Relaxed crystal structures

CdSnAsP (I212121), relaxed in r2SCAN+rVV10:
{"group": "I2_12_12_1", "cell": {"a": 5.97, "b": 6.038, "c": 11.778}, "sites": [["Cd", "4c", 0, 0.25, 0.1158], ["Sn", "4c", 0, 0.25, 0.6238], ["As", "4a", 0.2478, 0, 0.25], ["P", "4b", 0.25, 0.5122, 0]]}

CdSnAs2 (I-42d), relaxed in r2SCAN+rVV10:
{"group": "I-42d", "cell": {"a": 6.115, "c": 11.967}, "sites": [["Cd", "4a", 0, 0, 0], ["Sn", "4b", 0, 0, 0.5], ["As", "8d", 0.2541, 0.25, 0.125]]}

MgIn2SnP4 (I-4), relaxed in r2SCAN+rVV10:
{"group": "I-4", "cell": {"a": 5.848, "c": 11.744}, "sites": [["In", "2a", 0, 0, 0], ["In", "2c", 0, 0.5, 0.25], ["Sn", "2b", 0, 0, 0.5], ["Mg", "2d", 0, 0.5, 0.75], ["P", "8g", 0.2554, 0.251, 0.1259]]}

MgIn2SnP4 (Pmn21), relaxed in r2SCAN+rVV10:
{"group": "Pmn2_1", "cell": {"a": 8.299, "b": 7.145, "c": 6.786}, "sites": [["In", "4b", 0.2515, 0.3322, 0], ["Mg", "2a", 0, 0.8385, -0.0018], ["Sn", "2a", 0, 0.1718, 0.4995], ["P", "4b", 0.25, 0.3307, 0.3771], ["P", "2a", 0, 0.8411, 0.3724], ["P", "2a", 0, 0.1704, 0.8704]]}

MgIn2SnP4 (P-42m), relaxed in r2SCAN+rVV10:
{"group": "P-42m", "cell": {"a": 5.877, "c": 5.809}, "sites": [["Mg", "1a", 0, 0, 0], ["Sn", "1d", 0.5, 0.5, 0], ["In", "2f", 0.5, 0, 0.5], ["P", "4n", 0.2484, 0.2484, 0.2449]]}
